Relaxed structures from a DFT study of interstitial O near the interface of amorphous HfO2 on amorphous InGaZn4O7

They can include metastable forms and reference structures, such as a clean host or a free molecule. Learned potentials proposed many of the starting structures, and made any amorphous part.

A periodic cell (Ga11Hf40In11O158Zn44, charge -2), relaxed in r2SCAN:
264
Lattice="11 0 0 0 11 0 0 0 26.5684" pbc="T T T"
O 4.371 8.732 0.124
O 2.982 6.518 0.642
O 0.027 7.172 0.58
In 1.512 2.494 0.852
O 6.801 8.971 0.851
O 9.746 9.52 0.882
Zn 7.3 7.084 1.032
Zn 0.206 10.785 1.02
O 6.155 5.503 1.271
Zn 5.909 1.812 1.428
Zn 2.834 8.401 1.377
O 1.335 4.479 1.453
In 7.992 10.523 1.519
O 5.19 10.984 1.541
O 1.847 9.972 1.653
Zn 4.418 5.997 1.917
O 10.879 1.581 2.025
Zn 3.357 0.061 2.18
Zn 10.158 7.927 2.164
O 7.81 1.436 2.296
Zn 5.568 9.145 2.392
O 2.64 1.856 2.51
O 5.405 3.229 2.628
O 8.901 4.111 2.68
Zn 6.926 4.368 2.652
Ga 9.311 2.349 2.755
O 8.416 7.23 2.757
O 4.282 7.815 2.814
Zn 1.475 5.169 3.202
O 7.065 9.945 3.549
O 3.452 5.448 3.617
Zn 0.99 1.825 3.718
O 0.111 6.472 3.681
In 3.732 3.222 3.758
O 10.26 9.139 3.919
O 3.996 10.563 4.039
In 9.036 5.693 4.111
Zn 5.8 0.2 4.363
O 1.71 3.525 4.45
Zn 8.187 8.627 4.371
O 9.953 1.855 4.506
Ga 3.711 7.12 4.485
O 7.074 4.874 4.608
O 2.212 8.316 4.611
Zn 10.122 10.913 4.693
Ga 0.414 7.927 4.774
O 5.018 2.038 5.045
O 1.265 0.278 5.1
Ga 2.735 10.017 5.18
Zn 6.35 3.351 5.444
O 8.258 7.188 5.661
O 5.046 7.377 5.71
Zn 0.999 4.656 5.928
O 10.004 4.93 5.869
Zn 9.54 3.034 6.09
Zn 6.519 6.126 6.087
O 8.915 10.424 6.126
O 2.266 6.017 6.416
O 6.019 10.826 6.377
O 0.062 7.928 6.575
Ga 1.176 1.324 6.65
O 7.749 2.414 6.734
Zn 4.665 1.262 6.764
Zn 5.357 8.976 6.761
Ga 7.682 0.498 6.945
O 0.423 2.954 6.936
O 5.341 4.495 6.873
O 3.323 9.52 6.892
In 9.452 6.559 7.319
O 2.846 1.138 7.42
Zn 10.177 9.552 7.369
Zn 3.693 5.264 7.482
Zn 1.93 7.569 7.614
O 0.147 0.245 7.737
O 7.619 5.518 7.971
In 6.579 3.637 8.405
O 6.344 8.331 8.358
O 5.24 1.993 8.494
Ga 2.664 10.432 8.47
Zn 0.65 3.873 8.716
O 10.682 5.555 8.728
O 7.707 0.256 8.758
O 9.401 8.373 8.759
O 2.607 4.113 8.916
O 3.52 6.869 8.873
O 1.486 9.035 8.855
Zn 3.324 2.328 9.21
Ga 0.251 0.908 9.461
Zn 4.636 8.338 9.482
Zn 5.745 0.537 9.64
In 6.735 6.445 9.615
O 4.204 10.234 9.599
O 2.052 0.74 9.849
O 10.689 2.581 9.818
In 7.707 9.326 9.814
O 5.362 4.864 10.027
In 10.959 8.924 10.325
Zn 8.276 1.334 10.433
O 7.38 3.1 10.391
O 10.112 10.859 10.395
In 3.309 5.482 10.465
Ga 10.286 5.899 10.467
O 8.437 6.105 10.876
O 6.068 7.979 10.876
O 4.096 2.071 11.034
O 0.549 7.085 11.075
O 6.907 10.969 11.102
Zn 5.591 3.332 11.367
O 8.948 8.846 11.505
In 3.335 10.952 11.538
Zn 8.417 4.252 11.63
O 10.423 4.532 11.718
Zn 10.774 2.611 11.785
O 1.586 9.76 11.914
O 2.299 4.568 12.083
O 3.727 6.879 12.084
Zn 2.079 7.928 12.19
O 9.086 1.578 12.29
Zn 9.425 10.608 12.261
Zn 2.749 2.634 12.393
Zn 8.312 7.37 12.567
Ga 5.178 7.92 12.616
O 4.726 9.714 12.585
O 1.024 1.797 12.965
Zn 6.387 10.758 12.958
Zn 0.563 5.424 13.08
O 5.149 3.993 13.157
O 3.72 0.908 13.447
O 6.569 6.984 13.425
O 8.179 4.08 13.541
Zn 3.481 5.08 13.637
Zn 1.061 10.837 13.7
O 6.551 1.598 13.777
O 1.416 7.077 13.785
Ga 8.284 2.256 13.875
O 9.579 6.633 13.871
O 10.229 9.931 13.871
Zn 6.485 5.048 14.004
O 7.189 9.55 14.263
O 2.953 3.167 14.378
Zn 10.777 8.089 14.35
O 10.94 4.239 14.629
Zn 4.087 10.233 14.613
Hf 4.811 2.212 14.678
O 4.542 8.166 14.7
O 2.204 9.669 14.86
Hf 1.149 2.67 15.011
O 9.361 1.489 15.154
Hf 9.293 5.24 15.356
O 3.126 5.707 15.447
Hf 2.608 7.662 15.448
Hf 8.76 10.273 15.373
O 1.021 0.812 15.57
O 7.275 5.855 15.625
Hf 6.516 7.803 15.563
O 4.779 0.662 16.001
O 5.113 3.734 16.019
O 8.492 8.307 16.114
O 8.227 3.714 16.182
O 0.676 7.901 16.164
O 7.569 0.433 16.518
O 10.283 9.966 16.61
O 1.881 3.262 16.816
Hf 1.341 10.252 16.872
O 5.381 6.564 17.014
O 5.898 9.092 17.006
O 9.858 6.008 17.113
Hf 8.789 2.037 17.188
Hf 3.414 4.591 17.181
O 2.933 8.773 17.173
Hf 6.6 4.635 17.399
Hf 10.142 8.01 17.494
Hf 5.875 0.075 17.674
O 10.323 3.488 17.96
O 1.943 0.687 18.07
O 7.242 2.767 18.238
Hf 4.475 7.902 18.215
O 10.168 1.014 18.313
O 2.973 6.233 18.271
O 4.891 4.226 18.521
Hf 0.943 2.303 18.558
O 0.355 9.389 18.645
O 7.716 5.715 18.683
O 8.778 8.634 18.921
O 4.727 9.879 18.928
O 7.505 0.216 18.992
Hf 9.597 5.062 19.146
O 5.145 1.484 19.232
O 2.353 3.813 19.248
O 0.309 6.866 19.29
Hf 9.368 10.583 19.573
O 5.694 7.415 19.818
Hf 1.87 5.682 20.081
O 8.751 3.524 20.214
Hf 7.197 1.961 20.272
Hf 4.217 3.242 20.298
Hf 7.691 7.696 20.337
Hf 1.067 8.732 20.385
O 0.56 1.995 20.532
O 2.808 7.599 20.517
O 2.386 10.239 20.53
Hf 4.337 10.951 20.515
O 10.982 4.684 20.7
O 6.121 3.6 20.845
O 8.948 1.055 20.88
O 3.157 1.583 20.91
O 8.998 6.355 20.878
O 3.651 5.174 21.14
O 10.873 10.328 21.051
O 8.341 9.493 21.286
O 6.118 0.551 21.427
Hf 9.943 2.701 21.587
Hf 4.708 7.331 21.649
Hf 1.55 0.66 21.781
O 4.737 9.419 21.829
O 10.93 7.983 22.087
O 6.714 7.958 22.182
O 1.463 5.995 22.269
Hf 10.27 5.898 22.413
O 4.402 3.042 22.52
O 7.8 2.593 22.605
O 5.785 5.839 22.696
Hf 6.588 10.053 22.705
Hf 6.224 3.927 22.923
Hf 9.876 9.948 22.886
O 10.848 1.141 22.964
O 1.642 9.716 22.96
O 1.761 3.385 23.063
O 10.302 3.931 23.162
Hf 3.09 4.731 23.151
O 3.614 7.315 23.345
O 8.494 5.704 23.48
Hf 1.547 7.711 23.487
O 8.264 10.997 23.491
O 2.423 1.022 23.66
O 8.783 8.458 23.886
Hf 7.172 7.102 24.121
O 5.71 0.71 24.176
Hf 0.522 2.552 24.48
O 4.583 4.127 24.519
O 10.976 6.793 24.504
O 6.047 9.018 24.478
Hf 7.74 1.59 24.631
Hf 4.06 2.051 24.705
O 10.814 9.738 24.731
Zn 9.1 4.257 24.826
O 2.402 5.832 24.823
O 7.181 3.658 24.879
Hf 1.875 10.514 24.918
O 9.53 2.154 25.087
O 2.193 8.52 25.267
O 5.719 6.41 25.377
Hf 3.937 7.241 25.463
O 2.346 2.92 25.599
O 3.646 0.148 25.722
O 10.942 4.184 25.711
Hf 9.888 8.157 25.652
O 8.296 6.991 25.939
O 0.821 0.888 26.041
Hf 5.523 10.311 26.004
Zn 5.776 4.408 26.128
O 7.308 0.403 26.265
O 5.167 2.456 26.361
Hf 1.094 5.669 26.376

A periodic cell (Ga11Hf40In11O158Zn44, charge -1, net moment 1 μB), relaxed in r2SCAN:
264
Lattice="11 0 0 0 11 0 0 0 26.5684" pbc="T T T"
O 4.366 8.674 0.146
O 2.965 6.567 0.597
O 0.054 7.25 0.681
In 1.544 2.587 0.822
O 6.766 9.042 0.919
O 9.705 9.598 0.98
Zn 0.162 10.882 1.04
Zn 7.347 7.189 1.185
O 6.158 5.633 1.307
Zn 5.915 1.853 1.376
O 1.354 4.548 1.417
Zn 2.815 8.421 1.398
O 5.163 0.037 1.6
O 1.818 10.011 1.573
In 7.956 10.595 1.614
Zn 4.392 6.099 1.918
O 10.892 1.669 2.015
Zn 3.308 0.089 2.177
Zn 10.194 8.018 2.255
O 7.808 1.5 2.39
O 2.658 1.915 2.461
Zn 5.531 9.184 2.52
O 5.443 3.28 2.577
O 8.919 4.184 2.673
Zn 6.942 4.433 2.669
Ga 9.327 2.418 2.775
O 8.443 7.314 2.829
O 4.225 7.858 2.866
Zn 1.481 5.207 3.178
O 3.467 5.464 3.583
O 7.053 9.98 3.599
Zn 1.012 1.882 3.701
In 3.765 3.27 3.715
O 0.132 6.505 3.707
O 10.289 9.188 3.97
O 3.997 10.621 4.031
In 9.063 5.745 4.139
Zn 5.802 0.291 4.35
O 1.741 3.568 4.42
O 9.989 1.908 4.512
Zn 8.221 8.732 4.494
O 7.105 4.922 4.61
Ga 3.651 7.088 4.572
O 2.208 8.371 4.594
Zn 10.169 10.974 4.724
Ga 0.432 7.957 4.806
O 5.042 2.097 5.017
O 1.291 0.329 5.081
Ga 2.75 10.052 5.174
Zn 6.394 3.387 5.438
O 8.294 7.225 5.701
O 5.068 7.404 5.702
Zn 1.051 4.71 5.894
O 10.053 4.973 5.883
Zn 9.582 3.078 6.101
Zn 6.55 6.171 6.096
O 8.915 10.414 6.104
O 2.384 6.1 6.261
O 6.029 10.863 6.366
Ga 1.206 1.362 6.639
O 0.112 7.942 6.606
Zn 4.69 1.312 6.74
O 7.787 2.434 6.715
Zn 5.391 9.007 6.737
Ga 7.7 0.517 6.938
O 0.479 3.003 6.908
O 5.391 4.525 6.852
O 3.32 9.51 6.882
O 2.876 1.145 7.4
Zn 3.738 5.3 7.419
In 9.489 6.582 7.35
Zn 10.2 9.573 7.374
Zn 2.008 7.652 7.555
O 0.145 0.286 7.703
O 7.663 5.53 7.978
O 6.383 8.345 8.332
In 6.629 3.653 8.383
O 5.278 2.022 8.461
Ga 2.69 10.454 8.459
O 7.748 0.273 8.747
Zn 0.67 3.887 8.698
O 10.742 5.586 8.74
O 2.64 4.13 8.824
O 3.534 6.892 8.803
O 9.431 8.396 8.762
O 1.504 9.072 8.852
Zn 3.35 2.346 9.183
Ga 0.271 0.912 9.441
Zn 4.67 8.347 9.432
Zn 5.759 0.579 9.637
In 6.771 6.462 9.615
O 4.234 10.24 9.572
O 2.071 0.749 9.831
O 10.702 2.589 9.775
In 7.731 9.348 9.805
O 5.389 4.879 10
In 10.996 8.928 10.327
O 7.421 3.095 10.363
In 3.323 5.485 10.371
O 10.163 10.87 10.415
Zn 8.306 1.318 10.45
Ga 10.332 5.915 10.481
O 8.478 6.121 10.864
O 6.062 7.998 10.851
O 4.14 2.041 10.976
O 0.586 7.101 11.101
O 6.912 10.97 11.083
Zn 5.621 3.302 11.29
O 8.978 8.877 11.498
In 3.375 10.926 11.494
Zn 8.445 4.259 11.595
Zn 10.776 2.606 11.732
O 10.456 4.53 11.706
O 1.645 9.72 11.943
O 2.341 4.495 11.982
O 3.752 6.848 12.043
O 9.119 1.55 12.306
Zn 2.079 7.878 12.294
Zn 9.512 10.595 12.311
Zn 2.768 2.603 12.401
Zn 8.355 7.401 12.55
Ga 5.189 7.92 12.605
O 4.766 9.726 12.625
O 1.027 1.787 12.898
Zn 6.486 10.711 12.956
O 5.147 3.906 13.09
Zn 0.614 5.333 13.099
O 3.635 0.926 13.358
Zn 3.575 5.162 13.36
O 6.604 6.982 13.358
O 8.169 4.065 13.488
Zn 1.184 10.649 13.715
O 6.621 1.542 13.784
Ga 8.336 2.252 13.892
Zn 6.469 5.037 13.9
O 9.58 6.655 13.867
O 1.484 6.928 13.858
O 10.279 9.866 13.93
O 7.318 9.533 14.263
Zn 10.871 8.008 14.384
Hf 4.806 2.144 14.548
O 2.875 3.104 14.603
O 10.902 4.199 14.591
Zn 4.103 10.116 14.621
O 4.614 8.106 14.704
Hf 0.941 2.457 14.911
O 2.287 9.442 14.904
O 9.554 1.615 15.167
O 3.453 5.612 15.171
Hf 9.266 5.223 15.284
O 1.117 0.598 15.487
O 7.229 5.853 15.529
Hf 6.571 7.831 15.495
Hf 8.873 10.204 15.467
Hf 2.678 7.423 15.649
O 4.763 0.614 15.892
O 5.153 3.57 15.936
O 8.138 3.714 16.109
O 0.711 7.851 16.192
O 8.542 8.308 16.189
O 7.663 0.478 16.497
O 1.56 3.087 16.743
Hf 3.238 4.269 16.667
O 10.371 9.918 16.759
O 6.055 9.276 16.935
Hf 1.446 10.11 16.88
O 9.76 5.982 17.035
O 5.492 6.705 17.006
Hf 8.742 2.13 17.176
O 3.098 8.72 17.195
Hf 6.498 4.705 17.261
O 2.463 5.995 17.464
Hf 5.89 0.244 17.594
Hf 10.208 7.912 17.557
O 1.861 0.627 18.101
O 10.158 3.469 18.075
O 7.114 2.74 18.19
Hf 4.792 8.171 18.173
O 10.068 0.991 18.318
O 4.634 4.343 18.272
Hf 0.816 2.24 18.542
O 7.634 5.573 18.586
O 0.711 9.063 18.647
O 4.711 10.116 18.864
O 7.367 0.247 19.059
O 2.17 3.796 19.08
O 0.131 6.528 19.126
O 8.98 8.698 19.092
O 5.039 1.608 19.175
Hf 9.476 5.064 19.176
Hf 1.996 5.824 19.465
O 3.619 7.161 19.621
Hf 9.212 10.72 19.632
O 5.975 7.779 19.827
Hf 4.075 3.331 19.973
Hf 7.057 2.062 20.267
O 8.48 3.6 20.335
Hf 4.307 0.096 20.529
O 0.453 2.029 20.549
Hf 7.783 7.917 20.555
Hf 0.994 8.988 20.554
O 2.363 10.411 20.701
O 8.803 1.186 20.907
O 10.681 4.609 20.892
O 8.871 6.354 20.887
O 5.768 3.479 21.05
O 3.226 1.796 21.06
O 3.252 4.906 21.117
O 2.183 7.417 21.113
O 10.734 10.458 21.071
O 8.27 9.681 21.449
O 6.041 0.644 21.486
Hf 4.633 7.423 21.524
Hf 9.829 2.801 21.623
O 4.712 9.5 21.78
Hf 1.517 0.914 21.901
O 10.773 7.974 22.118
O 5.589 5.861 22.274
O 6.676 8.042 22.347
Hf 10.124 5.873 22.416
O 1.173 5.822 22.627
O 7.737 2.655 22.724
Hf 6.494 10.142 22.778
O 1.556 3.047 22.906
Hf 6.399 4.194 22.936
Hf 2.728 4.575 23.044
O 1.307 9.763 22.992
Hf 9.898 10.004 23.002
O 10.761 1.145 23.084
O 10.127 3.944 23.32
O 3.599 7.445 23.303
O 8.161 5.633 23.437
Hf 1.515 7.685 23.418
O 8.211 0 23.645
O 4.521 3.543 23.603
O 2.598 0.846 23.674
O 8.831 8.447 23.974
Hf 7.172 7.242 24.245
O 5.651 0.665 24.283
Hf 0.315 2.587 24.583
O 5.976 8.995 24.585
Hf 7.65 1.631 24.687
O 0.009 6.884 24.676
Hf 4.007 1.952 24.85
O 2.515 5.752 24.813
O 10.739 9.854 24.936
O 7.097 3.706 24.99
Zn 9 4.315 24.985
Hf 1.804 10.501 24.962
O 5.612 6.169 25.144
O 2.189 8.528 25.204
O 9.413 2.179 25.276
Hf 3.933 7.263 25.372
O 2.284 3.003 25.454
O 10.88 4.269 25.773
Hf 9.894 8.216 25.784
O 3.584 0.151 25.897
O 8.251 7.038 26.026
O 0.817 0.993 26.051
Hf 5.474 10.285 26.128
Zn 5.838 4.494 26.272
O 7.159 0.565 26.411
O 5.003 2.716 26.4
Hf 1.103 5.774 26.355

A periodic cell (Ga11Hf40In11O158Zn44, charge -1, net moment 1 μB), relaxed in r2SCAN:
264
Lattice="11 0 0 0 11 0 0 0 26.5684" pbc="T T T"
O 4.375 8.652 0.176
O 10.935 7.138 0.57
O 2.931 6.505 0.689
In 1.457 2.5 0.861
O 6.793 8.962 0.874
O 9.714 9.509 0.865
Zn 0.18 10.766 1.045
Zn 7.33 7.087 1.099
O 6.171 5.525 1.327
Zn 5.902 1.807 1.438
O 1.269 4.468 1.493
Zn 2.84 8.377 1.472
In 7.982 10.525 1.548
O 5.19 10.982 1.52
O 1.844 9.964 1.617
O 10.862 1.563 2.035
Zn 4.421 6.017 1.955
Zn 3.348 0.065 2.158
Zn 10.154 7.943 2.179
O 7.809 1.447 2.291
O 2.632 1.861 2.488
Zn 5.551 9.136 2.452
O 5.423 3.219 2.642
O 8.909 4.122 2.69
Zn 6.932 4.369 2.701
Ga 9.306 2.357 2.776
O 8.417 7.25 2.784
O 4.266 7.801 2.882
Zn 1.476 5.171 3.233
O 3.454 5.422 3.619
O 7.055 9.954 3.559
Zn 0.993 1.828 3.723
O 0.116 6.497 3.669
In 3.736 3.211 3.757
O 10.26 9.165 3.913
O 3.997 10.581 4.019
In 9.051 5.709 4.127
Zn 5.797 0.22 4.379
Zn 8.198 8.672 4.427
O 9.957 1.87 4.519
O 1.72 3.518 4.459
O 7.101 4.877 4.638
Ga 3.653 7.059 4.583
O 2.203 8.34 4.588
Zn 10.136 10.932 4.716
Ga 0.41 7.951 4.77
O 1.271 0.291 5.101
O 5.025 2.045 5.052
Ga 2.743 10.027 5.169
Zn 6.361 3.354 5.465
O 8.278 7.201 5.672
O 5.053 7.371 5.733
Zn 1.042 4.683 5.933
O 10.045 4.956 5.874
Zn 9.56 3.062 6.106
Zn 6.536 6.135 6.107
O 8.905 10.399 6.115
O 2.363 6.078 6.301
O 6.021 10.833 6.384
Ga 1.183 1.346 6.649
O 0.091 7.938 6.576
O 7.769 2.418 6.737
Zn 4.679 1.28 6.778
Zn 5.369 8.979 6.759
Ga 7.695 0.501 6.946
O 0.454 2.987 6.936
O 5.351 4.496 6.878
O 3.308 9.501 6.886
In 9.469 6.577 7.331
O 2.854 1.133 7.41
Zn 10.201 9.565 7.376
Zn 3.715 5.296 7.482
Zn 1.989 7.648 7.559
O 0.11 0.294 7.72
O 7.628 5.531 7.971
In 6.588 3.649 8.413
O 6.354 8.343 8.36
O 5.241 2.01 8.505
Ga 2.671 10.455 8.471
Zn 0.649 3.883 8.728
O 10.687 5.565 8.736
O 7.711 0.269 8.758
O 9.41 8.387 8.758
O 1.468 9.081 8.837
O 2.611 4.142 8.888
O 3.507 6.899 8.852
Zn 3.325 2.355 9.21
Ga 0.245 0.924 9.456
Zn 4.644 8.357 9.476
Zn 5.754 0.546 9.638
In 6.742 6.458 9.617
O 4.205 10.251 9.594
O 2.049 0.77 9.839
O 10.682 2.596 9.823
In 7.717 9.341 9.813
O 5.353 4.888 10.018
In 10.963 8.94 10.326
Zn 8.277 1.355 10.442
O 7.379 3.12 10.401
O 10.11 10.874 10.395
In 3.299 5.51 10.45
Ga 10.286 5.912 10.473
O 8.435 6.117 10.884
O 6.064 7.992 10.874
O 4.086 2.094 11.036
O 0.553 7.1 11.073
O 6.913 10.983 11.103
Zn 5.586 3.354 11.361
O 8.95 8.856 11.508
In 3.332 10.98 11.535
Zn 8.415 4.266 11.651
O 10.418 4.547 11.726
Zn 10.768 2.625 11.789
O 1.588 9.783 11.912
O 2.29 4.592 12.066
O 3.722 6.892 12.09
Zn 2.076 7.949 12.187
O 9.083 1.595 12.308
Zn 9.415 10.622 12.258
Zn 2.746 2.665 12.392
Zn 8.305 7.381 12.569
Ga 5.175 7.944 12.604
O 4.721 9.735 12.576
O 1.028 1.811 12.964
Zn 6.381 10.781 12.955
O 5.143 4.015 13.146
Zn 0.559 5.45 13.078
O 6.555 7.006 13.432
O 3.724 0.93 13.454
O 8.175 4.094 13.565
Zn 3.484 5.117 13.604
Zn 1.054 10.854 13.694
O 6.545 1.619 13.777
O 1.399 7.11 13.784
Ga 8.282 2.267 13.9
O 9.568 6.64 13.877
O 10.224 9.955 13.874
Zn 6.473 5.064 14.015
Zn 10.751 8.106 14.345
O 7.185 9.574 14.262
O 2.95 3.198 14.379
O 10.943 4.255 14.622
Zn 4.085 10.264 14.61
Hf 4.81 2.24 14.674
O 4.534 8.211 14.712
O 2.2 9.704 14.865
Hf 1.139 2.678 14.997
O 9.352 1.511 15.19
Hf 9.29 5.23 15.352
O 3.124 5.754 15.416
Hf 2.593 7.708 15.434
Hf 8.755 10.319 15.366
Hf 6.518 7.835 15.55
O 1.007 0.83 15.58
O 7.284 5.884 15.625
O 4.762 0.705 16.025
O 5.131 3.789 15.99
O 8.483 8.337 16.106
O 8.215 3.723 16.219
O 0.657 7.947 16.162
O 7.517 0.47 16.477
O 10.251 10 16.632
O 1.872 3.286 16.802
Hf 1.32 10.269 16.872
O 5.386 6.597 17.008
O 5.892 9.12 17.015
Hf 3.392 4.629 17.113
O 9.849 6.022 17.107
O 2.916 8.784 17.186
Hf 8.728 2.028 17.271
Hf 6.617 4.689 17.382
Hf 10.106 8.031 17.475
Hf 5.865 0.101 17.667
O 10.319 3.503 17.978
O 1.958 0.687 18.074
Hf 4.479 7.935 18.201
O 10.193 1.027 18.319
O 7.228 2.88 18.3
O 2.969 6.229 18.284
O 4.875 4.253 18.448
Hf 0.944 2.303 18.538
O 0.343 9.378 18.648
O 7.722 5.819 18.714
O 7.577 0.391 18.916
O 8.735 8.668 18.902
O 4.74 9.903 18.964
Hf 9.613 5.069 19.147
O 5.161 1.502 19.237
O 2.361 3.795 19.233
O 0.305 6.839 19.309
Hf 9.364 10.609 19.574
O 5.624 7.394 19.834
Hf 4.276 3.275 20.14
Hf 1.863 5.659 20.078
O 8.779 3.531 20.229
Hf 7.668 7.624 20.257
Hf 7.161 2.02 20.375
Hf 1.072 8.744 20.38
O 0.598 1.978 20.524
O 2.774 7.547 20.587
O 2.417 10.243 20.562
Hf 4.379 10.967 20.57
O 6.263 4.022 20.663
O 10.987 4.671 20.713
O 8.956 1.063 20.892
O 8.998 6.347 20.891
O 3.221 1.627 21.024
O 10.898 10.341 21.044
O 3.6 5.013 21.228
O 6.291 0.271 21.292
O 8.402 9.438 21.294
Hf 9.986 2.699 21.577
O 5.446 2.553 21.717
Hf 4.677 7.366 21.689
Hf 1.584 0.682 21.799
O 4.701 9.404 21.921
O 6.725 7.906 22.128
O 10.913 7.992 22.082
O 1.392 5.976 22.313
Hf 10.226 5.88 22.431
O 7.901 2.6 22.577
Hf 6.663 9.926 22.679
O 5.704 5.887 22.77
Hf 9.886 9.906 22.841
Hf 6.406 4.011 22.867
O 10.857 1.12 22.974
O 1.744 3.293 23.004
O 1.631 9.717 22.989
O 10.313 3.933 23.184
Hf 2.933 4.748 23.185
O 8.335 5.556 23.42
O 3.52 7.261 23.37
Hf 1.489 7.728 23.496
O 8.265 10.938 23.512
O 2.42 0.996 23.736
O 4.551 3.627 23.821
O 8.726 8.378 23.856
Hf 7.09 7.03 24.125
O 5.69 0.653 24.235
Hf 0.515 2.503 24.485
O 10.917 6.746 24.493
O 5.991 8.868 24.498
Hf 7.721 1.528 24.619
O 10.792 9.653 24.718
Zn 9.095 4.184 24.834
Hf 4.048 1.913 24.866
O 7.133 3.601 24.872
O 2.406 5.725 24.906
Hf 1.837 10.467 24.957
O 9.504 2.13 25.082
O 2.153 8.467 25.293
O 5.576 6.173 25.351
Hf 3.884 7.205 25.495
O 2.354 2.906 25.614
Hf 9.81 8.112 25.64
O 10.941 4.133 25.737
O 3.636 0.048 25.797
O 8.199 6.928 25.922
O 0.792 0.871 26.041
Hf 5.541 10.198 26.031
Zn 5.878 4.406 26.214
O 7.282 0.389 26.278
O 5.103 2.613 26.417
Hf 1.048 5.646 26.435
